Relaxed surfaces of SiC (P3m1)

Miller indices refer to the conventional cell with roughly a = 3.1 Å, c = 25.2 Å. A slab's termination, or an adsorbate's site, needn't be the most stable one. Unless it was free, the lattice is the bulk crystal's, which may come from another functional.

A (10-10) slab (40 C and 40 Si atoms), relaxed in r2SCAN+rVV10 with the first 30 atoms held:
80
Lattice="3.0734 0 0 0 25.1992 0 0 0 23.4793" pbc="T T F"
Si 0 2.523 10.409
C 0 4.412 10.409
Si 0 7.557 10.409
C 0 9.446 10.409
Si 0 12.596 10.409
C 0 14.49 10.409
Si 0 17.64 10.409
C 0 19.534 10.409
Si 0 22.684 10.409
C 0 24.578 10.409
Si 1.537 5.04 11.296
C 1.537 6.935 11.296
Si 0 0.006 12.183
C 0 1.901 12.183
Si 0 10.074 12.183
C 0 11.969 12.183
Si 0 15.118 12.183
C 0 17.012 12.183
Si 0 20.162 12.183
C 0 22.056 12.183
Si 1.537 2.523 13.07
C 1.537 4.412 13.07
Si 1.537 7.557 13.07
C 1.537 9.446 13.07
Si 1.537 12.596 13.07
C 1.537 14.49 13.07
Si 1.537 17.64 13.07
C 1.537 19.534 13.07
Si 1.537 22.684 13.07
C 1.537 24.578 13.07
C 0 1.885 6.959
C 0 11.831 6.976
C 0 16.931 6.967
C 0 22 6.971
Si 0 0.17 7.103
Si 0 10.109 7.07
Si 0 15.212 7.102
Si 0 20.282 7.109
Si 1.537 2.61 7.609
C 1.537 9.258 7.613
Si 1.537 12.512 7.683
C 1.537 14.4 7.701
Si 1.537 17.588 7.683
C 1.537 19.474 7.712
Si 1.537 22.664 7.68
C 1.537 24.55 7.71
C 1.537 4.464 7.808
Si 1.537 7.382 7.83
Si 0 4.999 8.599
C 0 6.887 8.664
Si 1.537 0.049 9.533
C 1.537 1.927 9.534
Si 1.537 10.082 9.548
C 1.537 11.962 9.522
Si 1.537 15.134 9.543
C 1.537 17.016 9.533
Si 1.537 20.185 9.543
C 1.537 22.068 9.537
Si 0 5.094 13.92
C 0 6.935 13.948
C 1.537 1.845 14.897
Si 1.537 10.015 14.933
C 1.537 11.907 14.869
Si 1.537 15.042 14.928
C 1.537 16.938 14.893
Si 1.537 20.092 14.921
C 1.537 21.99 14.903
Si 1.537 25.128 14.901
Si 0 12.677 15.506
Si 0 17.734 15.499
Si 0 22.787 15.502
Si 0 2.535 15.561
C 0 19.457 15.649
C 0 24.517 15.649
C 0 9.419 15.671
C 0 14.406 15.651
C 0 4.329 15.831
Si 0 7.628 15.836
Si 1.537 5.162 16.43
C 1.537 6.865 16.477

A (11-20) slab (70 C and 70 Si atoms), relaxed in r2SCAN+rVV10:
140
Lattice="5.3232 0 0 0 25.1992 0 0 0 22.9401" pbc="T T F"
C 1.785 4.381 6.826
C 1.772 9.41 6.827
C 0.034 1.838 6.917
C 3.528 6.868 6.918
C 0.016 11.887 6.895
C 1.752 14.409 6.891
C 0.017 16.933 6.894
C 1.751 19.456 6.894
C 0.016 21.979 6.894
C 1.753 24.502 6.892
Si 0.176 0.103 7.08
Si 1.605 2.645 7.066
Si 3.366 5.137 7.105
Si 1.954 7.672 7.059
Si 0.183 10.158 7.09
Si 1.604 12.675 7.059
Si 0.167 15.2 7.065
Si 1.602 17.724 7.067
Si 0.166 20.247 7.067
Si 1.601 22.77 7.067
Si 0.898 5.036 8.324
Si 2.66 10.066 8.324
Si 4.431 12.577 8.346
Si 2.662 15.098 8.346
Si 4.43 17.621 8.348
Si 2.662 20.144 8.348
Si 4.429 22.668 8.347
Si 2.661 25.191 8.347
C 2.674 1.88 8.37
Si 4.429 2.512 8.361
C 4.461 4.39 8.385
C 0.886 6.918 8.371
Si 4.452 7.544 8.36
C 4.42 9.42 8.386
C 2.674 11.949 8.381
C 4.418 14.465 8.38
C 2.675 16.987 8.381
C 4.417 19.51 8.381
C 2.674 22.034 8.38
C 4.417 24.558 8.38
Si 0.003 0.011 9.941
C 5.312 1.905 9.934
Si 1.764 2.533 9.94
C 1.773 4.42 9.921
Si 3.553 5.047 9.944
C 3.57 6.938 9.935
Si 1.794 7.566 9.94
C 1.785 9.453 9.921
Si 0.005 10.08 9.941
C 5.311 11.973 9.931
Si 1.766 12.599 9.939
C 1.78 14.494 9.93
Si 0.003 15.12 9.939
C 5.312 17.016 9.93
Si 1.766 17.643 9.939
C 1.78 19.539 9.93
Si 0.003 20.166 9.939
C 5.311 22.062 9.93
Si 1.765 22.688 9.939
C 1.78 24.584 9.93
Si 2.657 0.005 11.47
C 2.662 1.902 11.47
Si 4.438 2.523 11.47
C 4.447 4.41 11.47
Si 0.899 5.041 11.47
C 0.896 6.935 11.47
Si 4.443 7.558 11.47
C 4.435 9.444 11.47
Si 2.658 10.074 11.47
C 2.66 11.967 11.47
Si 4.435 12.594 11.47
C 4.431 14.489 11.47
Si 2.657 15.115 11.47
C 2.661 17.011 11.47
Si 4.435 17.637 11.47
C 4.431 19.534 11.47
Si 2.656 20.159 11.47
C 2.66 22.056 11.47
Si 4.434 22.682 11.47
C 4.43 24.577 11.47
Si 0.003 0.011 12.999
C 5.312 1.905 13.006
Si 1.764 2.533 13
C 1.773 4.42 13.019
Si 3.553 5.047 12.997
C 3.57 6.938 13.005
Si 1.794 7.566 13
C 1.785 9.453 13.019
Si 0.005 10.08 12.999
C 5.311 11.973 13.009
Si 1.766 12.599 13.001
C 1.78 14.494 13.01
Si 0.003 15.12 13.002
C 5.312 17.016 13.01
Si 1.766 17.643 13.001
C 1.78 19.539 13.01
Si 0.003 20.166 13.001
C 5.311 22.062 13.01
Si 1.765 22.688 13.001
C 1.78 24.584 13.01
C 2.674 1.88 14.571
Si 4.429 2.512 14.579
C 4.461 4.39 14.555
Si 0.898 5.036 14.616
C 0.886 6.918 14.569
Si 4.452 7.544 14.58
C 4.42 9.42 14.554
Si 2.66 10.066 14.617
C 2.674 11.949 14.559
Si 4.431 12.577 14.594
C 4.418 14.465 14.56
Si 2.662 15.098 14.594
C 2.675 16.987 14.56
Si 4.43 17.621 14.592
C 4.417 19.51 14.559
Si 2.662 20.144 14.592
C 2.674 22.034 14.56
Si 4.429 22.668 14.593
C 4.417 24.558 14.561
Si 2.661 25.191 14.593
Si 3.366 5.137 15.835
Si 0.183 10.158 15.85
Si 0.176 0.103 15.86
Si 1.605 2.645 15.874
Si 1.954 7.672 15.881
Si 1.604 12.675 15.881
Si 0.167 15.2 15.875
Si 1.602 17.724 15.873
Si 0.166 20.247 15.873
Si 1.601 22.77 15.873
C 0.034 1.838 16.023
C 3.528 6.868 16.022
C 0.016 11.887 16.045
C 1.752 14.409 16.049
C 0.017 16.933 16.046
C 1.751 19.456 16.046
C 0.016 21.979 16.047
C 1.753 24.502 16.048
C 1.785 4.381 16.114
C 1.772 9.41 16.113

A (11-20) slab (110 C and 110 Si atoms), relaxed in r2SCAN+rVV10 with the first 100 atoms held:
220
Lattice="5.3232 0 0 0 25.1992 0 0 0 29.0868" pbc="T T F"
Si 2.662 0.006 11.47
C 2.662 1.901 11.47
Si 4.436 2.523 11.47
C 4.436 4.412 11.47
Si 0.887 5.04 11.47
C 0.887 6.935 11.47
Si 4.436 7.557 11.47
C 4.436 9.446 11.47
Si 2.662 10.074 11.47
C 2.662 11.969 11.47
Si 4.436 12.596 11.47
C 4.436 14.49 11.47
Si 2.662 15.118 11.47
C 2.662 17.012 11.47
Si 4.436 17.64 11.47
C 4.436 19.534 11.47
Si 2.662 20.162 11.47
C 2.662 22.056 11.47
Si 4.436 22.684 11.47
C 4.436 24.578 11.47
Si 0 0.006 13.007
C 0 1.901 13.007
Si 1.774 2.523 13.007
C 1.774 4.412 13.007
Si 3.549 5.04 13.007
C 3.549 6.935 13.007
Si 1.774 7.557 13.007
C 1.774 9.446 13.007
Si 0 10.074 13.007
C 0 11.969 13.007
Si 1.774 12.596 13.007
C 1.774 14.49 13.007
Si 0 15.118 13.007
C 0 17.012 13.007
Si 1.774 17.64 13.007
C 1.774 19.534 13.007
Si 0 20.162 13.007
C 0 22.056 13.007
Si 1.774 22.684 13.007
C 1.774 24.578 13.007
Si 2.662 0.006 14.543
C 2.662 1.901 14.543
Si 4.436 2.523 14.543
C 4.436 4.412 14.543
Si 0.887 5.04 14.543
C 0.887 6.935 14.543
Si 4.436 7.557 14.543
C 4.436 9.446 14.543
Si 2.662 10.074 14.543
C 2.662 11.969 14.543
Si 4.436 12.596 14.543
C 4.436 14.49 14.543
Si 2.662 15.118 14.543
C 2.662 17.012 14.543
Si 4.436 17.64 14.543
C 4.436 19.534 14.543
Si 2.662 20.162 14.543
C 2.662 22.056 14.543
Si 4.436 22.684 14.543
C 4.436 24.578 14.543
Si 0 0.006 16.08
C 0 1.901 16.08
Si 1.774 2.523 16.08
C 1.774 4.412 16.08
Si 3.549 5.04 16.08
C 3.549 6.935 16.08
Si 1.774 7.557 16.08
C 1.774 9.446 16.08
Si 0 10.074 16.08
C 0 11.969 16.08
Si 1.774 12.596 16.08
C 1.774 14.49 16.08
Si 0 15.118 16.08
C 0 17.012 16.08
Si 1.774 17.64 16.08
C 1.774 19.534 16.08
Si 0 20.162 16.08
C 0 22.056 16.08
Si 1.774 22.684 16.08
C 1.774 24.578 16.08
Si 2.662 0.006 17.617
C 2.662 1.901 17.617
Si 4.436 2.523 17.617
C 4.436 4.412 17.617
Si 0.887 5.04 17.617
C 0.887 6.935 17.617
Si 4.436 7.557 17.617
C 4.436 9.446 17.617
Si 2.662 10.074 17.617
C 2.662 11.969 17.617
Si 4.436 12.596 17.617
C 4.436 14.49 17.617
Si 2.662 15.118 17.617
C 2.662 17.012 17.617
Si 4.436 17.64 17.617
C 4.436 19.534 17.617
Si 2.662 20.162 17.617
C 2.662 22.056 17.617
Si 4.436 22.684 17.617
C 4.436 24.578 17.617
C 1.782 4.38 6.83
C 1.771 9.409 6.831
C 0.034 1.836 6.922
C 3.524 6.867 6.922
C 0.016 11.886 6.9
C 1.752 14.407 6.897
C 0.02 16.931 6.899
C 1.753 19.455 6.899
C 0.019 21.977 6.898
C 1.753 24.501 6.896
Si 0.176 0.102 7.083
Si 1.605 2.644 7.069
Si 3.363 5.136 7.107
Si 1.95 7.67 7.063
Si 0.182 10.157 7.094
Si 1.604 12.673 7.063
Si 0.168 15.199 7.068
Si 1.605 17.723 7.07
Si 0.168 20.246 7.071
Si 1.603 22.769 7.069
Si 0.893 5.035 8.327
Si 2.66 10.065 8.326
Si 4.432 12.576 8.349
Si 2.664 15.097 8.349
Si 4.431 22.667 8.349
Si 2.663 25.191 8.349
C 2.674 1.88 8.371
Si 4.428 2.512 8.364
C 4.456 4.389 8.387
C 0.881 6.917 8.372
Si 4.448 7.543 8.363
C 4.419 9.419 8.388
C 2.675 11.947 8.384
C 4.419 14.464 8.383
C 2.677 16.986 8.382
Si 4.432 17.62 8.351
C 4.419 19.509 8.383
Si 2.664 20.144 8.351
C 2.676 22.033 8.381
C 4.419 24.557 8.381
Si 0.005 0.01 9.943
C 5.312 1.903 9.937
Si 1.764 2.531 9.943
C 1.767 4.419 9.924
Si 3.546 5.046 9.945
C 3.562 6.937 9.939
Si 1.787 7.564 9.942
C 1.784 9.452 9.925
Si 0.004 10.079 9.943
C 5.313 11.972 9.935
Si 1.768 12.599 9.94
C 1.782 14.493 9.934
Si 0.005 15.12 9.94
C 5.314 17.016 9.934
Si 1.768 17.642 9.94
C 1.783 19.538 9.934
Si 0.005 20.165 9.941
C 5.314 22.061 9.933
Si 1.768 22.687 9.941
C 1.782 24.583 9.933
Si 0.005 0.01 19.144
C 5.312 1.903 19.15
Si 1.764 2.531 19.144
Si 3.546 5.046 19.142
C 3.562 6.937 19.148
Si 1.787 7.564 19.144
Si 0.004 10.079 19.144
Si 1.768 12.599 19.146
Si 0.005 15.12 19.147
Si 1.768 17.642 19.146
Si 0.005 20.165 19.146
Si 1.768 22.687 19.146
C 1.767 4.419 19.163
C 1.784 9.452 19.162
C 5.313 11.972 19.151
C 1.782 14.493 19.153
C 5.314 17.016 19.153
C 1.783 19.538 19.153
C 5.314 22.061 19.154
C 1.782 24.583 19.154
C 2.674 1.88 20.716
Si 4.428 2.512 20.723
C 4.456 4.389 20.7
C 0.881 6.917 20.715
Si 4.448 7.543 20.724
C 4.419 9.419 20.699
C 2.675 11.947 20.703
Si 4.432 12.576 20.738
C 4.419 14.464 20.704
Si 2.664 15.097 20.738
C 2.677 16.986 20.704
Si 4.432 17.62 20.736
C 4.419 19.509 20.704
Si 2.664 20.144 20.736
C 2.676 22.033 20.705
Si 4.431 22.667 20.737
C 4.419 24.557 20.706
Si 2.663 25.191 20.738
Si 0.893 5.035 20.76
Si 2.66 10.065 20.76
Si 0.176 0.102 22.004
Si 1.605 2.644 22.018
Si 3.363 5.136 21.979
Si 1.95 7.67 22.024
Si 0.182 10.157 21.993
Si 1.604 12.673 22.024
Si 0.168 15.199 22.018
Si 1.605 17.723 22.017
Si 0.168 20.246 22.016
Si 1.603 22.769 22.017
C 0.034 1.836 22.165
C 3.524 6.867 22.165
C 0.016 11.886 22.186
C 1.752 14.407 22.19
C 0.02 16.931 22.188
C 1.753 19.455 22.188
C 0.019 21.977 22.189
C 1.753 24.501 22.191
C 1.782 4.38 22.257
C 1.771 9.409 22.256
